Relaxed structures from a DFT study of an O vacancy near the interface of SiO2 on Si0.5Ge0.5(001) strained to Si

They can include metastable forms and reference structures, such as a clean host or a free molecule. Learned potentials proposed many of the starting structures, and made any amorphous part.

A periodic cell (Ge44H6O68Si89, charge +2), relaxed in r2SCAN:
207
Lattice="10.8886 0 0 0 10.8886 0 0.5626 0.159 30.5215" pbc="T T T"
O 2.861 8.197 0.119
O 8.356 2.703 0.236
Si 1.296 1.265 0.637
Si 1.681 7.134 0.572
Si 3.947 9.358 0.569
Si 7.277 1.562 0.735
Si 4.409 4.196 0.674
Si 9.129 9.141 0.732
Si 9.425 3.826 0.797
Si 7.496 7.382 0.758
Si 2.792 5.445 1.876
Ge 5.612 8.267 1.927
Si 2.799 0.02 1.953
Si 8.301 5.523 1.993
Ge 0.131 8.271 1.961
Ge 0.101 2.666 2.124
Ge 5.717 2.805 2.057
Si 8.278 10.854 2.116
Ge 4.198 1.403 3.339
Ge 4.201 6.809 3.297
Si 1.521 4.106 3.369
Ge 9.708 6.82 3.415
Si 1.494 9.588 3.402
Ge 9.625 1.311 3.53
Si 7.016 4.178 3.461
Si 6.87 9.583 3.469
Si 2.868 8.207 4.747
Si 2.874 2.786 4.781
Ge 0.164 5.416 4.843
Ge 5.55 5.462 4.825
Si 8.297 8.216 4.793
Ge 5.516 0.031 4.864
Si 8.317 2.789 4.86
Ge 0.144 10.841 4.913
Ge 1.543 1.4 6.216
Ge 6.954 1.409 6.235
Si 4.189 4.105 6.22
Ge 1.562 6.832 6.203
Ge 6.97 6.841 6.215
Si 4.151 9.533 6.215
Si 9.663 4.089 6.252
Si 9.611 9.511 6.255
Si 2.865 5.438 7.647
Si 8.297 5.425 7.628
Ge 0.143 8.184 7.642
Ge 5.567 8.225 7.637
Si 2.834 10.87 7.638
Si 8.283 10.882 7.648
Ge 0.152 2.756 7.671
Ge 5.576 2.789 7.66
Ge 4.177 1.37 9.018
Ge 9.647 6.781 9.032
Si 1.506 9.538 9.046
Si 6.942 9.556 9.048
Ge 9.63 1.362 9.065
Si 1.545 4.09 9.051
Si 6.98 4.107 9.057
Ge 4.201 6.82 9.06
Si 8.288 8.175 10.404
Si 2.878 2.75 10.461
Si 8.3 2.764 10.486
Ge 5.599 5.428 10.485
Ge 11.03 5.39 10.464
Si 2.848 8.215 10.466
Ge 5.546 10.895 10.46
Ge 11.018 10.852 10.488
Si 9.586 9.484 11.818
Ge 1.554 1.36 11.866
Ge 6.91 1.405 11.878
Si 4.219 4.072 11.87
Si 9.663 4.07 11.896
Ge 1.539 6.779 11.852
Ge 7.006 6.816 11.881
Si 4.167 9.571 11.87
Ge 10.942 8.11 13.21
Ge 5.582 8.238 13.227
Si 8.215 10.807 13.185
Ge 11.064 2.724 13.296
Si 2.906 5.406 13.268
Si 8.34 5.415 13.311
Si 2.857 10.888 13.342
Ge 5.558 2.791 13.382
Ge 9.592 1.239 14.527
Ge 4.271 6.822 14.641
Si 1.436 9.434 14.55
Si 1.597 4.073 14.679
Si 6.917 9.541 14.686
Ge 4.173 1.395 14.832
Si 7.021 4.128 14.756
Ge 9.648 6.775 14.78
Si 2.773 8.137 15.942
Si 10.929 10.71 15.883
Si 8.364 2.642 16.003
Ge 11.126 5.372 16.127
Ge 5.815 5.667 16.147
Si 8.278 8.244 16.097
Si 3.043 2.994 16.245
Ge 5.612 10.885 16.193
O 1.089 0.887 16.557
Si 10.08 3.586 17.276
Si 3.943 9.578 17.304
Si 4.242 4.581 17.429
Si 1.836 6.571 17.417
Si 9.439 9.754 17.416
Si 7.3 1.156 17.471
Si 0.823 1.984 17.721
O 2.314 2.636 17.727
Ge 6.958 7.148 17.754
O 3.076 5.63 17.941
O 8.406 10.927 17.965
H 3.049 10.502 18.058
H 9.656 3.96 18.638
O 1.137 7.231 18.733
O 9.995 8.96 18.747
O 6.786 1.989 18.792
O 4.989 3.962 18.755
Si 5.293 8.485 18.793
O 0.389 1.165 19.049
O 9.626 6.379 19.422
Si 6.322 3.387 19.461
O 7.539 4.463 19.482
Si 10.649 7.65 19.46
Si 8.043 6.017 19.632
O 5.874 9.811 19.602
O 4.705 7.487 19.966
Si 11.173 1.156 20.651
O 5.918 3.075 21.006
O 11.018 8.058 20.985
O 9.605 1.23 21.128
Si 5.775 10.285 21.133
O 1.155 2.408 21.154
O 7.828 6.361 21.227
O 0.877 10.636 21.193
O 4.826 0.683 21.427
O 7.253 10.757 21.539
Si 4.586 7.603 21.576
Si 4.978 2.185 21.943
O 1.836 4.838 21.882
Si 11.063 9.374 21.923
O 3.058 7.278 21.992
O 5.121 9.084 22.006
Si 8.718 0.246 22.062
O 3.563 2.837 22.239
Si 1.97 3.25 22.252
O 5.524 6.54 22.344
O 9.53 9.772 22.293
Si 7.059 6.176 22.634
Si 2.38 6.052 22.809
O 7.098 4.629 23.208
O 0.939 9.095 23.307
O 5.891 2.185 23.441
O 8.417 0.999 23.477
O 1.314 2.867 23.669
O 3.543 5.359 23.683
O 7.656 7.095 23.813
O 1.272 6.588 23.852
Si 6.421 3.665 24.277
Si 7.178 1.288 24.419
Si 0.689 7.977 24.448
H 1.664 3.237 24.486
O 10.013 7.771 24.704
Si 8.536 7.377 25.148
O 7.375 2.708 25.186
O 5.296 4.313 25.172
Si 3.897 5.144 25.217
O 6.616 10.913 25.201
O 2.728 4.219 25.821
O 1.383 8.429 25.817
O 7.912 8.66 25.937
O 8.578 6.016 26.044
O 4.063 6.535 25.978
O 5.339 8.821 26.243
Si 6.707 9.67 26.302
H 2.757 10.506 26.287
O 0.805 2.731 26.738
Si 2.084 9.374 26.933
Si 10.132 2.285 27.038
Si 4.504 7.674 27.037
Si 2.056 3.626 27.172
O 9.379 3.73 27.39
Si 8.968 5.301 27.462
O 3.199 8.404 27.649
O 6.892 10.347 27.757
O 3.168 2.703 27.878
O 5.32 4.264 27.959
O 0.994 9.949 27.983
O 1.675 4.873 28.112
O 10.219 6.136 28.111
O 5.436 6.935 28.14
O 10.257 1.208 28.305
O 5.416 1.564 28.274
O 7.644 5.433 28.381
Si 4.606 2.927 28.558
Si 6.067 5.534 28.67
Si 6.178 0.304 28.948
Si 0.575 5.621 29.025
Si 10.96 10.802 29.006
O 9.876 9.788 29.679
O 5.139 10.224 29.744
O 1.374 6.805 29.786
H 7.767 7.328 29.846
O 7.279 0.912 29.954
O 4.44 3.211 30.142
O 10.852 4.553 30.065
H 2.459 2.34 30.194
O 0.947 0.386 30.284
O 5.815 5.434 30.274

A periodic cell (Ge44H6O68Si89, charge +2), relaxed in r2SCAN:
207
Lattice="10.8886 0 0 0 10.8886 0 0.5626 0.159 30.5215" pbc="T T T"
O 2.796 8.135 0.099
O 8.324 2.655 0.24
Si 1.632 7.041 0.509
Si 1.203 1.273 0.619
Si 4.351 4.114 0.553
Si 3.851 9.313 0.574
Si 7.225 1.534 0.736
Si 7.438 7.334 0.692
Si 9.091 9.095 0.654
Si 9.393 3.771 0.812
Si 2.759 5.37 1.826
Ge 0.076 8.203 1.903
Ge 5.56 8.221 1.89
Si 2.691 10.867 1.934
Ge 5.652 2.786 2.022
Si 8.245 5.492 1.962
Si 8.244 10.8 2.077
Ge 0.046 2.625 2.169
Ge 4.133 1.367 3.294
Ge 4.157 6.752 3.254
Si 1.487 4.074 3.357
Si 6.959 4.146 3.43
Ge 9.656 6.782 3.385
Si 1.423 9.527 3.374
Si 6.831 9.536 3.43
Ge 9.566 1.25 3.528
Si 2.829 8.165 4.719
Si 2.837 2.752 4.771
Si 8.264 2.756 4.843
Ge 0.128 5.394 4.823
Ge 5.511 5.436 4.811
Si 8.257 8.184 4.777
Ge 5.476 10.892 4.822
Ge 0.098 10.789 4.909
Ge 1.503 1.363 6.197
Ge 6.904 1.377 6.216
Si 4.154 4.078 6.203
Si 9.625 4.062 6.225
Ge 1.524 6.805 6.188
Ge 6.932 6.812 6.201
Si 4.118 9.505 6.182
Si 9.567 9.477 6.25
Si 2.837 5.419 7.64
Si 8.272 5.405 7.62
Ge 5.537 8.211 7.629
Ge 11.004 8.163 7.64
Si 2.812 10.848 7.626
Si 8.248 10.865 7.642
Ge 11.009 2.736 7.66
Ge 5.544 2.77 7.653
Ge 4.149 1.358 9.01
Si 1.517 4.073 9.041
Si 6.954 4.09 9.047
Ge 9.62 6.765 9.028
Si 1.483 9.522 9.037
Si 6.917 9.542 9.045
Ge 9.6 1.348 9.056
Ge 4.174 6.806 9.051
Si 8.276 8.171 10.415
Si 2.862 2.748 10.468
Si 8.277 2.756 10.49
Ge 5.584 5.424 10.485
Ge 11.015 5.387 10.469
Si 2.829 8.207 10.472
Ge 11.004 10.848 10.487
Ge 5.529 10.896 10.463
Si 9.586 9.482 11.829
Ge 1.542 1.356 11.865
Ge 6.89 1.407 11.888
Si 4.206 4.078 11.878
Si 9.645 4.069 11.89
Ge 1.525 6.776 11.863
Ge 6.988 6.816 11.883
Si 4.151 9.572 11.865
Ge 10.955 8.123 13.248
Ge 5.572 8.251 13.237
Si 8.209 10.811 13.195
Ge 11.058 2.733 13.297
Si 2.904 5.421 13.295
Si 8.333 5.424 13.318
Ge 5.548 2.805 13.407
Si 2.855 10.895 13.354
Ge 9.592 1.254 14.522
Si 1.468 9.445 14.592
Si 1.588 4.078 14.685
Ge 4.262 6.858 14.666
Si 6.913 9.548 14.696
Ge 4.161 1.403 14.85
Si 7.012 4.161 14.775
Ge 9.638 6.782 14.791
Si 10.933 10.73 15.889
Si 8.383 2.674 15.998
Si 2.827 8.193 16.033
Ge 11.136 5.396 16.136
Si 8.267 8.248 16.117
Ge 5.816 5.726 16.173
Ge 5.625 10.906 16.209
Si 3.019 2.999 16.274
O 1.071 0.918 16.571
Si 10.085 3.618 17.288
Si 4.241 4.602 17.419
Si 1.845 6.596 17.442
Si 4.011 9.635 17.431
Si 9.448 9.764 17.411
Si 7.325 1.185 17.457
Si 0.796 1.992 17.762
O 2.293 2.646 17.751
Ge 6.958 7.204 17.819
O 3.072 5.636 17.948
O 8.416 10.941 17.932
H 3.077 10.602 18.074
H 9.649 4.009 18.637
O 5.027 3.976 18.693
O 1.133 7.236 18.749
O 10.01 8.971 18.725
O 6.825 2.027 18.753
Si 5.402 8.614 18.976
O 11.194 1.157 19.055
Si 6.353 3.421 19.435
O 7.571 4.5 19.422
O 9.626 6.422 19.471
Si 10.658 7.684 19.488
Si 8.049 6.04 19.689
O 6.065 9.866 19.826
O 4.797 7.576 20.09
Si 10.997 1.224 20.666
O 5.933 3.133 20.946
O 11.056 8.143 20.979
O 9.428 1.208 21.115
O 0.81 2.599 21.098
O 7.798 6.343 21.27
Si 5.776 10.42 21.341
O 0.784 10.764 21.277
O 4.774 0.794 21.364
O 3.37 2.958 21.607
Si 4.629 7.689 21.709
Si 4.832 2.345 21.828
O 1.693 4.974 21.856
Si 11.013 9.44 21.951
O 7.155 10.927 22.002
Si 1.866 3.355 22.054
O 3.101 7.3 22.057
O 5.057 9.198 22.138
Si 8.716 0.299 22.273
O 9.454 9.747 22.27
O 5.567 6.641 22.49
Si 7.076 6.129 22.717
Si 2.403 6.059 22.828
O 7.098 4.58 23.202
O 5.369 2.514 23.347
O 0.894 9.125 23.326
O 1.501 2.857 23.545
O 3.537 5.21 23.614
O 8.941 1.019 23.707
O 1.393 6.63 23.945
O 7.734 7.041 23.882
Si 6.333 3.523 24.177
H 1.97 3.242 24.292
Si 0.733 8.002 24.476
O 10.083 7.692 24.765
O 7.373 2.639 25.05
Si 8.349 1.337 25.186
O 5.407 4.374 25.201
Si 3.969 5.102 25.158
Si 8.628 7.229 25.217
O 7.453 10.9 25.615
O 2.785 4.179 25.805
O 4.08 6.583 25.8
O 1.41 8.529 25.83
O 8.687 5.798 25.993
O 5.562 8.843 26.139
O 8.07 8.386 26.219
H 2.784 10.613 26.298
O 0.717 2.608 26.511
Si 6.997 9.577 26.454
Si 10.044 2.141 26.838
Si 4.637 7.691 26.846
Si 2.196 9.422 26.919
Si 1.985 3.484 27.029
O 9.342 3.535 27.361
Si 8.936 5.109 27.432
O 3.378 8.464 27.521
O 3.06 2.546 27.807
O 5.191 4.162 27.879
O 10.203 0.983 28.006
O 1.549 4.672 28.028
O 5.486 6.846 27.959
O 6.899 10.111 27.992
O 1.162 9.903 28.084
O 5.375 1.448 28.194
O 10.13 5.955 28.173
O 7.578 5.225 28.304
Si 4.519 2.797 28.457
Si 5.999 5.422 28.531
Si 10.958 10.751 28.917
Si 6.114 0.229 28.972
Si 0.546 5.466 28.996
O 9.891 9.722 29.609
O 1.39 6.665 29.705
H 7.708 7.226 29.789
O 5.014 10.252 29.8
O 7.182 0.915 29.974
O 4.408 3.086 30.06
O 10.901 4.446 30.128
O 5.709 5.371 30.146
O 0.767 0.538 30.215
H 2.423 2.381 30.252

A periodic cell (Ge44H6O68Si89, charge +1, net moment 1 μB), relaxed in r2SCAN:
207
Lattice="10.8886 0 0 0 10.8886 0 0.5626 0.159 30.5215" pbc="T T T"
O 2.82 8.033 0.126
O 8.325 2.634 0.223
Si 3.889 9.221 0.595
Si 1.329 1.192 0.698
Si 4.41 4.146 0.737
Si 1.691 6.926 0.658
Si 7.25 1.487 0.755
Si 7.467 7.337 0.805
Si 9.106 9.082 0.765
Si 9.314 3.825 0.874
Ge 0.117 8.167 1.937
Si 2.847 5.381 2.003
Ge 5.591 8.225 1.967
Si 2.797 10.811 1.993
Ge 0.117 2.695 2.078
Ge 5.719 2.744 2.09
Si 8.229 5.489 2.077
Si 8.278 10.809 2.134
Ge 4.191 1.339 3.369
Si 1.518 4.063 3.432
Ge 4.227 6.779 3.389
Ge 9.693 6.774 3.449
Si 1.471 9.499 3.42
Ge 9.648 1.304 3.508
Si 6.977 4.138 3.531
Si 6.863 9.555 3.499
Si 2.871 2.73 4.806
Si 2.869 8.179 4.782
Si 8.291 8.188 4.806
Si 8.342 2.765 4.859
Ge 0.163 5.394 4.875
Ge 5.539 5.42 4.9
Ge 0.139 10.808 4.896
Ge 5.526 10.893 4.896
Ge 1.538 1.355 6.239
Ge 1.564 6.814 6.239
Ge 6.973 1.399 6.25
Si 4.164 4.069 6.267
Si 9.665 4.066 6.283
Ge 6.979 6.819 6.253
Si 4.156 9.514 6.253
Si 9.606 9.497 6.265
Si 8.313 5.416 7.646
Ge 0.149 8.189 7.645
Ge 0.169 2.742 7.68
Ge 5.596 2.781 7.665
Si 2.86 5.422 7.671
Ge 5.587 8.217 7.659
Si 2.845 10.86 7.655
Si 8.296 10.874 7.652
Ge 4.193 1.376 9.03
Ge 9.662 6.787 9.046
Ge 9.639 1.357 9.079
Si 1.548 4.087 9.081
Si 6.99 4.107 9.075
Ge 4.209 6.815 9.075
Si 1.515 9.536 9.064
Si 6.964 9.563 9.072
Si 8.327 8.195 10.417
Si 2.91 2.77 10.467
Si 8.318 2.772 10.484
Ge 5.619 5.439 10.487
Ge 11.045 5.407 10.472
Si 2.867 8.223 10.466
Ge 5.568 10.915 10.461
Ge 11.041 10.864 10.49
Si 9.629 9.507 11.844
Ge 1.586 1.376 11.864
Ge 6.93 1.428 11.893
Si 4.242 4.106 11.891
Si 9.676 4.089 11.892
Ge 1.558 6.801 11.866
Ge 7.026 6.84 11.877
Si 4.187 9.595 11.863
Ge 11.009 8.158 13.246
Ge 5.613 8.282 13.202
Si 8.248 10.837 13.188
Ge 11.099 2.76 13.262
Si 8.366 5.448 13.292
Si 2.937 5.454 13.281
Si 2.895 10.916 13.335
Ge 5.587 2.834 13.394
Ge 9.643 1.283 14.504
Ge 4.293 6.915 14.645
Si 1.521 9.478 14.605
Si 1.617 4.102 14.659
Si 6.942 9.57 14.678
Ge 4.196 1.43 14.835
Si 7.048 4.197 14.758
Ge 9.67 6.81 14.762
Si 10.97 10.758 15.868
Si 8.426 2.712 15.959
Ge 11.177 5.441 16.085
Ge 5.838 5.774 16.131
Si 2.897 8.249 16.055
Si 8.294 8.265 16.082
Si 3.038 3.02 16.23
Ge 5.674 10.947 16.18
O 1.099 0.914 16.618
Si 10.114 3.679 17.242
Si 4.262 4.634 17.34
Si 7.387 1.21 17.403
Si 1.891 6.615 17.392
Si 9.474 9.777 17.357
Si 4.091 9.709 17.469
Si 0.815 2.061 17.722
O 2.319 2.69 17.735
Ge 6.971 7.258 17.807
O 3.108 5.655 17.932
O 8.455 10.954 17.927
H 3.159 10.677 18.117
O 5.064 3.989 18.607
H 9.674 4.046 18.601
O 6.89 2.036 18.73
O 1.157 7.213 18.718
O 10.037 8.98 18.69
Si 5.493 8.715 19.03
O 11.175 1.277 19.056
Si 6.368 3.43 19.353
Si 10.677 7.675 19.412
O 7.574 4.512 19.465
O 9.632 6.428 19.473
Si 8.04 6.074 19.635
O 6.149 9.944 20.029
O 4.846 7.695 20.156
Si 10.848 1.321 20.62
O 5.832 3.084 20.835
O 11.112 8.146 20.908
O 9.233 1.243 21.027
O 0.508 2.714 21.189
O 3.118 3.021 21.169
O 7.749 6.427 21.214
O 0.582 10.852 21.273
O 4.602 0.847 21.387
Si 5.593 10.488 21.442
Si 4.558 2.465 21.588
Si 4.59 7.748 21.75
Si 10.885 9.438 21.822
O 1.58 5.045 21.915
O 9.242 9.636 21.913
Si 1.74 3.418 21.961
O 3.054 7.35 22.027
Si 8.675 0.221 22.126
O 4.918 9.28 22.259
O 6.952 0.201 22.381
O 5.572 6.765 22.563
Si 7.066 6.152 22.652
Si 2.317 6.155 22.838
O 6.989 4.555 22.995
O 4.845 2.833 23.136
O 0.615 9.225 23.279
O 1.682 2.787 23.436
O 3.498 5.358 23.601
O 8.856 0.684 23.687
Si 6.074 3.566 23.888
O 1.308 6.783 23.925
O 7.835 6.906 23.857
Si 7.308 0.766 24.145
H 2.192 3.144 24.175
O 6.921 2.275 24.436
Si 0.639 8.147 24.483
O 10.03 7.822 24.935
O 5.458 4.442 25.092
Si 3.974 5.098 25.11
O 6.736 10.569 25.133
Si 8.588 7.217 25.256
O 2.915 3.98 25.62
O 1.442 8.778 25.709
O 3.957 6.451 25.952
O 8.742 5.843 26.098
O 7.81 8.36 26.117
O 5.242 8.717 26.29
Si 6.664 9.464 26.37
H 2.93 10.6 26.616
O 0.804 2.844 26.782
Si 2.172 3.678 27.016
Si 2.119 9.447 27.018
Si 4.393 7.554 27.052
O 9.27 3.593 27.512
Si 8.967 5.203 27.572
O 1.866 5.133 27.68
O 3.083 8.284 27.658
O 6.819 10.273 27.758
O 3.147 2.766 27.906
Si 10.599 2.778 27.999
O 5.392 4.142 27.995
O 5.321 6.812 28.15
O 0.985 9.944 28.059
O 5.299 1.451 28.349
O 10.251 5.928 28.286
O 10.362 1.243 28.433
O 7.615 5.465 28.397
Si 4.586 2.87 28.617
Si 6.037 5.463 28.704
Si 0.76 5.319 28.869
Si 6.109 0.199 28.989
Si 10.971 10.766 29.123
O 11.29 3.716 29.183
O 9.83 9.77 29.702
O 5.095 10.076 29.758
H 7.73 7.279 29.895
O 7.215 0.831 29.977
O 1.444 6.257 29.979
H 2.519 2.103 30.141
O 4.394 3.195 30.186
O 5.8 5.379 30.305
O 0.919 0.278 30.436

A periodic cell (Ge44H6O68Si89, charge +1, net moment 1 μB), relaxed in r2SCAN:
207
Lattice="10.8886 0 0 0 10.8886 0 0.5626 0.159 30.5215" pbc="T T T"
O 2.821 8.061 0.137
O 8.364 2.572 0.194
Si 3.927 9.223 0.593
Si 1.437 1.158 0.695
Si 9.482 3.648 0.728
Si 4.444 4.172 0.682
Si 1.679 7.02 0.746
Si 7.543 7.361 0.744
Si 7.258 1.455 0.779
Si 9.17 9.103 0.784
Si 8.412 5.475 1.871
Ge 5.648 8.199 1.929
Si 2.862 5.381 1.957
Ge 0.163 8.261 2.031
Si 2.892 10.812 2.015
Ge 0.209 2.616 2.093
Ge 5.753 2.776 2.057
Si 8.307 10.804 2.153
Ge 4.267 6.767 3.348
Ge 4.261 1.359 3.37
Si 1.564 4.064 3.416
Si 7.117 4.142 3.411
Ge 9.738 6.757 3.413
Ge 9.681 1.282 3.522
Si 6.889 9.529 3.49
Si 1.542 9.556 3.469
Si 2.916 2.731 4.794
Si 8.384 2.767 4.837
Ge 5.646 5.415 4.81
Si 2.921 8.169 4.771
Si 8.319 8.157 4.782
Ge 0.196 5.383 4.858
Ge 0.188 10.831 4.929
Ge 5.569 10.883 4.888
Ge 7.012 1.394 6.231
Si 4.247 4.07 6.207
Ge 1.6 6.806 6.216
Ge 7.01 6.811 6.239
Si 4.188 9.508 6.242
Si 9.639 9.476 6.239
Ge 1.581 1.38 6.252
Si 9.696 4.062 6.27
Ge 5.622 2.764 7.644
Si 2.914 5.408 7.625
Si 8.333 5.401 7.632
Ge 0.173 8.17 7.628
Ge 5.605 8.202 7.643
Si 2.868 10.847 7.645
Si 8.324 10.855 7.628
Ge 0.188 2.742 7.68
Ge 4.213 1.359 9.015
Ge 9.677 6.771 9.031
Si 1.528 9.523 9.049
Si 6.978 9.549 9.047
Ge 9.656 1.339 9.063
Si 1.583 4.084 9.051
Si 7.006 4.091 9.06
Ge 4.225 6.8 9.06
Si 2.913 2.745 10.444
Ge 11.063 5.387 10.449
Si 2.87 8.201 10.449
Si 8.322 8.171 10.392
Ge 5.578 10.89 10.445
Si 8.323 2.747 10.468
Ge 5.623 5.414 10.472
Ge 11.044 10.84 10.478
Ge 1.579 1.362 11.85
Si 9.611 9.485 11.817
Si 4.184 9.573 11.848
Ge 6.928 1.406 11.877
Si 4.237 4.074 11.868
Si 9.68 4.069 11.872
Ge 1.555 6.784 11.851
Ge 7.021 6.82 11.864
Ge 10.969 8.123 13.209
Ge 5.594 8.247 13.194
Si 8.231 10.807 13.172
Ge 11.08 2.731 13.258
Si 2.922 5.414 13.255
Si 8.354 5.417 13.277
Si 2.878 10.89 13.316
Ge 5.57 2.796 13.373
Ge 9.61 1.256 14.498
Si 1.597 4.08 14.65
Ge 4.271 6.858 14.622
Si 1.465 9.453 14.552
Si 7.025 4.156 14.735
Si 6.918 9.544 14.665
Ge 4.175 1.401 14.822
Ge 9.646 6.786 14.752
Si 10.935 10.726 15.857
Si 8.373 2.666 15.959
Si 2.803 8.175 15.965
Ge 11.133 5.397 16.079
Ge 5.814 5.713 16.113
Si 8.261 8.235 16.073
Si 3.014 2.994 16.223
Ge 5.62 10.891 16.17
O 1.073 0.889 16.582
Si 10.075 3.629 17.229
Si 7.316 1.169 17.416
Si 4.229 4.603 17.35
Si 1.828 6.587 17.394
Si 3.976 9.614 17.351
Si 9.434 9.753 17.358
Si 0.785 2.017 17.712
O 2.285 2.659 17.713
Ge 6.935 7.189 17.769
O 3.069 5.641 17.904
O 8.411 10.93 17.906
H 3.061 10.572 18.034
O 5.015 3.972 18.628
H 9.649 4.024 18.583
O 6.807 2.004 18.724
O 1.106 7.201 18.719
O 9.996 8.96 18.682
Si 5.332 8.571 18.887
O 11.155 1.237 19.034
Si 6.321 3.402 19.38
O 7.548 4.471 19.412
Si 10.631 7.67 19.441
O 9.586 6.419 19.477
Si 8.003 6.028 19.637
O 5.922 9.869 19.731
O 4.744 7.546 20.038
Si 10.873 1.278 20.621
O 5.838 3.114 20.881
O 11.031 8.156 20.933
O 9.291 1.23 21.027
O 0.622 2.653 21.148
O 7.7 6.331 21.22
Si 5.601 10.444 21.218
O 0.658 10.816 21.229
O 4.595 0.818 21.264
O 3.216 3.031 21.434
Si 4.534 7.704 21.639
Si 4.658 2.378 21.698
O 1.539 5.016 21.887
Si 10.892 9.475 21.859
O 6.989 10.948 21.853
Si 1.748 3.395 22.023
O 3 7.32 21.985
O 4.9 9.233 22.049
Si 8.55 0.278 22.123
O 9.306 9.734 22.101
O 5.485 6.707 22.481
Si 6.974 6.112 22.651
Si 2.27 6.132 22.799
O 6.929 4.556 23.124
O 5.087 2.585 23.253
O 0.733 9.223 23.272
O 1.524 2.854 23.53
O 8.679 0.931 23.601
O 3.419 5.311 23.599
O 7.701 6.941 23.842
O 1.28 6.747 23.917
Si 6.119 3.52 24.078
H 1.997 3.26 24.263
Si 0.612 8.123 24.436
O 9.967 7.828 24.78
O 7.079 2.535 24.927
Si 7.903 1.134 25.009
Si 3.873 5.169 25.122
O 5.29 4.414 25.159
Si 8.541 7.241 25.177
O 6.927 10.726 25.314
O 2.698 4.232 25.778
O 1.313 8.681 25.767
O 3.934 6.58 25.887
O 8.754 5.847 26.018
O 7.827 8.336 26.141
O 5.292 8.816 26.283
Si 6.748 9.521 26.389
H 2.837 10.622 26.377
Si 2.077 9.497 26.925
Si 4.399 7.664 26.992
O 0.767 3.011 27.183
Si 2.2 3.756 27.217
Si 8.931 5.3 27.514
O 9.175 3.671 27.635
O 3.097 8.411 27.617
O 3.269 2.751 27.849
O 6.897 10.168 27.878
O 5.491 4.168 27.982
O 0.991 10.1 27.982
O 5.255 6.854 28.116
Si 10.44 2.868 28.23
O 1.953 5.072 28.151
O 10.268 6.005 28.189
O 5.43 1.459 28.321
O 7.616 5.646 28.36
Si 4.707 2.872 28.57
O 10.326 1.335 28.659
Si 6.034 5.546 28.662
Si 6.154 0.171 29
Si 0.668 5.497 29.017
Si 11.023 10.798 29.15
O 10.896 3.964 29.593
O 9.917 9.767 29.721
H 7.795 7.396 29.827
O 5.062 10.128 29.765
O 7.241 0.777 30.027
H 2.549 2.144 30.14
O 4.469 3.195 30.139
O 1.186 6.475 30.155
O 5.814 5.435 30.27
O 1.043 0.233 30.437
